Relaxed structures from a DFT study of a free-standing (001) film of 8 cation layers cut from polar orthorhombic (Pca21) ZrO2; polar axis c, with 1 × (F⁻ added on the positive face and O replaced by F on the negative face) per 27 Å² cell

They can include metastable forms, forms that only their symmetry keeps from distorting, and reference structures, such as a clean host or a free molecule. Many lattices were held, and may come from another functional. Learned potentials proposed many of the starting structures, and made any amorphous part.

A film (2 F, 31 O and 16 Zr atoms), relaxed in r2SCAN+rVV10:
49
Lattice="5.0622 0 0 0 5.2732 0 0 0 34.2" pbc="T T F"
F 2.212 1.178 7.007
O 0.331 3.334 7.741
O 4.417 0.543 8.217
Zr 3.752 2.388 8.318
Zr 1.167 5.121 8.328
O 2.68 3.921 9.29
O 2.184 1.314 9.513
O 4.535 2.123 10.271
O 0.451 4.673 10.299
Zr 3.675 0.203 10.686
Zr 1.349 2.821 10.776
O 2.763 4.03 11.931
O 2.323 1.387 12.008
O 4.661 0.664 12.629
O 0.439 3.286 12.696
Zr 1.353 5.118 13.249
Zr 3.723 2.466 13.254
O 2.332 1.252 14.529
O 2.752 3.893 14.506
O 4.684 1.973 15.146
O 0.395 4.618 15.149
Zr 3.714 0.179 15.785
Zr 1.365 2.82 15.776
O 2.331 1.415 17.066
O 2.738 4.049 17.056
O 4.688 0.694 17.672
O 0.38 3.334 17.662
Zr 3.718 2.485 18.321
Zr 1.357 5.121 18.317
O 2.332 1.25 19.605
O 2.737 3.888 19.591
O 4.697 1.967 20.203
O 0.376 4.603 20.208
Zr 3.702 0.177 20.852
Zr 1.373 2.816 20.858
O 2.729 4.06 22.127
O 2.336 1.423 22.158
O 4.681 0.701 22.742
O 0.374 3.338 22.74
Zr 3.764 2.462 23.444
Zr 1.334 5.133 23.378
O 2.699 3.909 24.597
O 2.299 1.257 24.685
O 0.282 4.56 25.312
O 4.69 1.957 25.393
Zr 3.551 0.101 25.931
Zr 1.471 2.891 25.926
O 2.558 4.136 27.085
F 2.383 1.486 27.193
